Relaxed crystal structures

K2TiF6 (P-3m1), relaxed in PBE:
{"group": "P-3m1", "cell": {"a": 5.836, "c": 4.779}, "sites": [["K", "2d", "1/3", "2/3", 0.3042], ["Ti", "1a", 0, 0, 0], ["F", "6i", 0.155, 0.845, 0.7787]]}

Cs2ZrF6 (P-3m1), relaxed in PBE:
{"group": "P-3m1", "cell": {"a": 6.511, "c": 5.182}, "sites": [["Cs", "2d", "1/3", "2/3", 0.3091], ["Zr", "1a", 0, 0, 0], ["F", "6i", 0.1501, 0.8499, 0.7833]]}

Cs2PbF6 (P-3m1), relaxed in PBE:
{"group": "P-3m1", "cell": {"a": 6.572, "c": 5.196}, "sites": [["Cs", "2d", "1/3", "2/3", 0.2986], ["Pb", "1a", 0, 0, 0], ["F", "6i", 0.1558, 0.8442, 0.7794]]}

BaSn2F6 (P-3m1), relaxed in PBE:
{"group": "P-3m1", "cell": {"a": 6.547, "c": 7.832}, "sites": [["Sn", "2d", "1/3", "2/3", 0.6525], ["Ba", "1a", 0, 0, 0], ["F", "6i", 0.1835, 0.8165, 0.8002]]}

BaPb2F6 (P-3m1), relaxed in PBE:
{"group": "P-3m1", "cell": {"a": 7.013, "c": 4.469}, "sites": [["Pb", "2d", "1/3", "2/3", 0.4198], ["Ba", "1a", 0, 0, 0], ["F", "6i", 0.189, 0.811, 0.7282]]}
